Relaxed structures from a DFT study of CNC(CH3)NC adsorbed on Co/Si-terminated CoSi(100)

They can include metastable forms and reference structures, such as a clean host or a free molecule. Learned potentials proposed many of the starting structures, and made any amorphous part.

A slab (C4Co48H3N2Si48), relaxed in rev-vdW-DF2 with the first 48 atoms held:
105
Lattice="12.4992 0 0 -3.1248 9.3744 0 0 0 25" pbc="T T F"
Co 0 2.219 6
Co 6.25 2.219 6
Co 3.125 5.344 6
Co 9.374 5.344 6
Co 0 8.469 6
Co 6.25 8.469 6
Si 0.983 0 6.055
Si 7.232 0 6.055
Si 4.107 3.125 6.055
Si 10.357 3.125 6.055
Si 0.983 6.25 6.055
Si 7.232 6.25 6.055
Si 4.687 0.58 6.874
Si 10.937 0.58 6.874
Co 2.468 1.562 6.929
Co 8.718 1.562 6.929
Si 1.562 3.704 6.874
Si 7.812 3.704 6.874
Co -0.657 4.687 6.929
Co 5.593 4.687 6.929
Si -1.562 6.829 6.874
Si 4.687 6.829 6.874
Co 2.468 7.812 6.929
Co 8.718 7.812 6.929
Co 4.687 2.468 8.21
Co 10.937 2.468 8.21
Co 1.562 5.593 8.21
Co 7.812 5.593 8.21
Co -1.562 8.718 8.21
Co 4.687 8.718 8.21
Si 0.58 1.562 8.264
Si 6.829 1.562 8.264
Si 3.704 4.687 8.264
Si 9.954 4.687 8.264
Si 0.58 7.812 8.264
Si 6.829 7.812 8.264
Co 5.344 0 9.139
Co 11.594 0 9.139
Si 3.125 0.983 9.084
Si 9.374 0.983 9.084
Co 2.219 3.125 9.139
Co 8.469 3.125 9.139
Si 0 4.107 9.084
Si 6.25 4.107 9.084
Co -0.906 6.25 9.139
Co 5.344 6.25 9.139
Si 3.125 7.232 9.084
Si 9.374 7.232 9.084
Co 0.01 2.212 10.417
Co 6.261 2.213 10.427
Co 3.139 5.34 10.426
Co 9.385 5.357 10.435
Co 0.019 8.473 10.425
Co 6.26 8.464 10.421
Si 0.988 0.001 10.485
Si 4.108 3.131 10.494
Si 10.355 3.126 10.483
Si 0.989 6.248 10.489
Si 7.232 6.257 10.506
Si 4.11 9.369 10.497
Si 4.706 0.567 11.297
Si 10.939 0.576 11.301
Co 8.736 1.54 11.305
Co 2.474 1.561 11.339
Si 1.575 3.695 11.302
Si 7.811 3.696 11.307
Co -0.65 4.668 11.29
Co 5.607 4.661 11.314
Si -1.551 6.822 11.303
Si 4.696 6.815 11.307
Co 2.494 7.779 11.315
Co 8.712 7.828 11.366
Co 4.717 2.48 12.607
Co 10.985 2.479 12.607
Co 1.593 5.573 12.606
Co 7.853 5.609 12.624
Co -1.51 8.728 12.594
Co 4.749 8.739 12.625
Si 0.596 1.523 12.776
Si 6.849 1.554 12.848
Si 9.978 4.668 12.847
Si 0.624 7.769 12.848
Si 3.725 4.645 12.884
Si 6.862 7.785 12.885
Co 8.46 3.071 13.42
Si 0.028 4.087 13.435
Co -0.914 6.201 13.419
Co 5.324 6.195 13.411
Co 2.224 9.31 13.399
Si 3.248 0.882 13.454
Si 9.438 0.955 13.455
Si 6.333 4.067 13.48
Si 3.221 7.176 13.474
Si 9.483 7.166 13.484
Co 2.198 2.976 13.573
Co 8.523 9.305 13.568
C 11.922 0.382 15.216
C 1.75 2.745 15.226
N 12.153 0.856 16.324
N 1.266 2.538 16.342
C 0.389 1.761 16.992
C 0.256 1.864 18.471
H 11.717 1.688 18.778
H 0.593 2.848 18.817
H 0.879 1.098 18.966

A slab (C4Co48H3N2Si48), relaxed in rev-vdW-DF2 with the first 48 atoms held:
105
Lattice="12.4992 0 0 -3.1248 9.3744 0 0 0 25" pbc="T T F"
Co 0 2.219 6
Co 6.25 2.219 6
Co 3.125 5.344 6
Co 9.374 5.344 6
Co 0 8.469 6
Co 6.25 8.469 6
Si 0.983 0 6.055
Si 7.232 0 6.055
Si 4.107 3.125 6.055
Si 10.357 3.125 6.055
Si 0.983 6.25 6.055
Si 7.232 6.25 6.055
Si 4.687 0.58 6.874
Si 10.937 0.58 6.874
Co 2.468 1.562 6.929
Co 8.718 1.562 6.929
Si 1.562 3.704 6.874
Si 7.812 3.704 6.874
Co -0.657 4.687 6.929
Co 5.593 4.687 6.929
Si -1.562 6.829 6.874
Si 4.687 6.829 6.874
Co 2.468 7.812 6.929
Co 8.718 7.812 6.929
Co 4.687 2.468 8.21
Co 10.937 2.468 8.21
Co 1.562 5.593 8.21
Co 7.812 5.593 8.21
Co -1.562 8.718 8.21
Co 4.687 8.718 8.21
Si 0.58 1.562 8.264
Si 6.829 1.562 8.264
Si 3.704 4.687 8.264
Si 9.954 4.687 8.264
Si 0.58 7.812 8.264
Si 6.829 7.812 8.264
Co 5.344 0 9.139
Co 11.594 0 9.139
Si 3.125 0.983 9.084
Si 9.374 0.983 9.084
Co 2.219 3.125 9.139
Co 8.469 3.125 9.139
Si 0 4.107 9.084
Si 6.25 4.107 9.084
Co -0.906 6.25 9.139
Co 5.344 6.25 9.139
Si 3.125 7.232 9.084
Si 9.374 7.232 9.084
Co 0.028 2.22 10.408
Co 6.26 2.214 10.421
Co 3.131 5.338 10.433
Co 9.388 5.362 10.426
Co 0.018 8.458 10.422
Co 6.255 8.473 10.424
Si 4.109 3.121 10.5
Si 10.363 3.143 10.455
Si 0.98 6.234 10.52
Si 7.232 6.263 10.498
Si -2.134 9.37 10.483
Si 4.103 9.369 10.506
Si 4.701 0.561 11.306
Si 10.947 0.565 11.284
Co 2.506 1.527 11.294
Co 8.701 1.568 11.334
Si 1.566 3.692 11.314
Si 7.821 3.699 11.305
Co -0.631 4.654 11.32
Co 5.608 4.654 11.314
Si -1.549 6.825 11.304
Si 4.695 6.81 11.307
Co 2.486 7.77 11.325
Co 8.712 7.828 11.361
Co 10.966 2.454 12.501
Co 4.761 2.484 12.624
Co 7.851 5.6 12.604
Co -1.512 8.741 12.595
Co 4.739 8.714 12.634
Co 1.575 5.568 12.662
Si 0.605 1.579 12.758
Si 9.983 4.683 12.76
Si 6.874 1.537 12.889
Si 3.724 4.658 12.86
Si 0.607 7.779 12.871
Si 6.88 7.772 12.899
Si 9.453 0.901 13.422
Co 2.229 3.046 13.392
Co -0.934 6.201 13.395
Co 5.344 6.177 13.414
Co 2.219 9.311 13.403
Si 3.227 0.934 13.461
Co 8.568 3.033 13.531
Si 6.361 4.064 13.469
Si 3.21 7.162 13.474
Si 9.471 7.199 13.501
Co 8.506 9.353 13.533
Si 0.048 3.999 13.678
C 11.904 0.991 14.983
C 9.515 3.345 15.01
C -0.615 3.368 15.645
N -0.392 1.948 15.693
N 10.462 3.584 15.72
H 1.231 3.948 16.585
H -0.041 5.2 16.612
C 0.153 4.123 16.709
H -0.149 3.794 17.715

A slab (C4Co48H3N2Si48), relaxed in rev-vdW-DF2 with the first 48 atoms held:
105
Lattice="12.4992 0 0 -3.1248 9.3744 0 0 0 25" pbc="T T F"
Co 0 2.219 6
Co 6.25 2.219 6
Co 3.125 5.344 6
Co 9.374 5.344 6
Co 0 8.469 6
Co 6.25 8.469 6
Si 0.983 0 6.055
Si 7.232 0 6.055
Si 4.107 3.125 6.055
Si 10.357 3.125 6.055
Si 0.983 6.25 6.055
Si 7.232 6.25 6.055
Si 4.687 0.58 6.874
Si 10.937 0.58 6.874
Co 2.468 1.562 6.929
Co 8.718 1.562 6.929
Si 1.562 3.704 6.874
Si 7.812 3.704 6.874
Co -0.657 4.687 6.929
Co 5.593 4.687 6.929
Si -1.562 6.829 6.874
Si 4.687 6.829 6.874
Co 2.468 7.812 6.929
Co 8.718 7.812 6.929
Co 4.687 2.468 8.21
Co 10.937 2.468 8.21
Co 1.562 5.593 8.21
Co 7.812 5.593 8.21
Co -1.562 8.718 8.21
Co 4.687 8.718 8.21
Si 0.58 1.562 8.264
Si 6.829 1.562 8.264
Si 3.704 4.687 8.264
Si 9.954 4.687 8.264
Si 0.58 7.812 8.264
Si 6.829 7.812 8.264
Co 5.344 0 9.139
Co 11.594 0 9.139
Si 3.125 0.983 9.084
Si 9.374 0.983 9.084
Co 2.219 3.125 9.139
Co 8.469 3.125 9.139
Si 0 4.107 9.084
Si 6.25 4.107 9.084
Co -0.906 6.25 9.139
Co 5.344 6.25 9.139
Si 3.125 7.232 9.084
Si 9.374 7.232 9.084
Co 0.019 2.214 10.418
Co 6.255 2.212 10.421
Co 3.137 5.34 10.428
Co 9.387 5.357 10.432
Co 0.014 8.46 10.423
Co 6.261 8.472 10.427
Si 4.106 3.121 10.498
Si 10.36 3.137 10.478
Si 0.984 6.25 10.495
Si 7.236 6.256 10.499
Si -2.135 9.373 10.492
Si 4.105 9.371 10.497
Si 4.691 0.566 11.305
Si 10.963 0.577 11.281
Co 2.493 1.533 11.308
Co 8.71 1.576 11.319
Si 1.569 3.691 11.305
Si 7.817 3.701 11.305
Co -0.64 4.656 11.306
Co 5.608 4.658 11.309
Si -1.551 6.817 11.307
Si 4.695 6.813 11.305
Co 2.491 7.784 11.317
Co 8.715 7.824 11.363
Co 4.743 2.49 12.628
Co 10.983 2.458 12.571
Co 1.599 5.607 12.609
Co 7.85 5.581 12.619
Co -1.523 8.725 12.607
Co 4.738 8.728 12.628
Si 0.614 1.535 12.835
Si 6.851 1.545 12.844
Si 9.982 4.655 12.832
Si 3.725 4.671 12.856
Si 6.874 7.748 12.854
Si 0.604 7.791 12.86
Si 9.435 0.88 13.375
Co 2.2 3.066 13.41
Co -0.923 6.183 13.412
Co 5.335 6.187 13.418
Co 2.208 9.321 13.405
Si 3.214 0.942 13.476
Si 0.089 4.057 13.475
Si 6.33 4.067 13.467
Si 3.213 7.182 13.473
Si 9.474 7.167 13.5
Co 8.538 3.002 13.569
Co 8.481 9.308 13.563
C 11.458 0.525 15.19
C 9.114 2.852 15.199
N 11.341 1.111 16.262
N 9.697 2.747 16.278
C 10.663 2.071 16.911
C 10.958 2.343 18.346
H -0.46 2.294 18.531
H 10.576 3.329 18.633
H 10.48 1.586 18.991

A slab (C4Co48H3N2Si48), relaxed in rev-vdW-DF2 with the first 48 atoms held:
105
Lattice="12.4992 0 0 -3.1248 9.3744 0 0 0 25" pbc="T T F"
Co 0 2.219 6
Co 6.25 2.219 6
Co 3.125 5.344 6
Co 9.374 5.344 6
Co 0 8.469 6
Co 6.25 8.469 6
Si 0.983 0 6.055
Si 7.232 0 6.055
Si 4.107 3.125 6.055
Si 10.357 3.125 6.055
Si 0.983 6.25 6.055
Si 7.232 6.25 6.055
Si 4.687 0.58 6.874
Si 10.937 0.58 6.874
Co 2.468 1.562 6.929
Co 8.718 1.562 6.929
Si 1.562 3.704 6.874
Si 7.812 3.704 6.874
Co -0.657 4.687 6.929
Co 5.593 4.687 6.929
Si -1.562 6.829 6.874
Si 4.687 6.829 6.874
Co 2.468 7.812 6.929
Co 8.718 7.812 6.929
Co 4.687 2.468 8.21
Co 10.937 2.468 8.21
Co 1.562 5.593 8.21
Co 7.812 5.593 8.21
Co -1.562 8.718 8.21
Co 4.687 8.718 8.21
Si 0.58 1.562 8.264
Si 6.829 1.562 8.264
Si 3.704 4.687 8.264
Si 9.954 4.687 8.264
Si 0.58 7.812 8.264
Si 6.829 7.812 8.264
Co 5.344 0 9.139
Co 11.594 0 9.139
Si 3.125 0.983 9.084
Si 9.374 0.983 9.084
Co 2.219 3.125 9.139
Co 8.469 3.125 9.139
Si 0 4.107 9.084
Si 6.25 4.107 9.084
Co -0.906 6.25 9.139
Co 5.344 6.25 9.139
Si 3.125 7.232 9.084
Si 9.374 7.232 9.084
Co 0.011 2.213 10.419
Co 6.274 2.227 10.426
Co 3.135 5.343 10.418
Co 9.384 5.338 10.421
Co 0.011 8.484 10.433
Co 6.263 8.464 10.42
Si 0.983 0.005 10.505
Si 7.234 -0.001 10.488
Si 4.117 3.135 10.488
Si 10.359 3.118 10.494
Si 7.227 6.245 10.508
Si 0.981 6.258 10.482
Si 4.699 0.576 11.302
Si 10.949 0.565 11.301
Co 8.745 1.525 11.31
Si 1.565 3.701 11.294
Si 7.835 3.696 11.296
Co -0.647 4.665 11.298
Si -1.563 6.82 11.305
Si 4.686 6.824 11.291
Co 2.474 7.797 11.306
Co 8.73 7.78 11.318
Co 2.466 1.576 11.355
Co 5.606 4.676 11.366
Co 4.745 2.481 12.586
Co 11.008 2.487 12.619
Co 1.596 5.6 12.59
Co 7.838 5.597 12.625
Co -1.516 8.731 12.624
Co 4.721 8.71 12.598
Si 6.872 1.532 12.843
Si 3.712 4.685 12.782
Si 9.976 4.679 12.845
Si 0.621 1.531 12.878
Si 0.618 7.787 12.861
Si 6.845 7.783 12.862
Co 8.503 3.049 13.388
Si 0.074 4.079 13.445
Co -0.91 6.192 13.412
Co 2.207 9.339 13.421
Co 8.461 9.315 13.402
Si 3.232 0.926 13.48
Si 9.482 0.92 13.462
Co 2.272 3.044 13.543
Si 6.406 3.984 13.534
Co 5.243 6.247 13.546
Si 3.16 7.222 13.495
Si 9.463 7.183 13.477
C 5.394 4.89 14.834
C 2.618 3.382 15.214
N 5.077 4.745 16.059
N 3.02 3.71 16.315
C 4.15 4.31 16.847
C 4.246 4.41 18.331
H 5.195 4.872 18.621
H 3.413 5.014 18.723
H 4.165 3.413 18.79
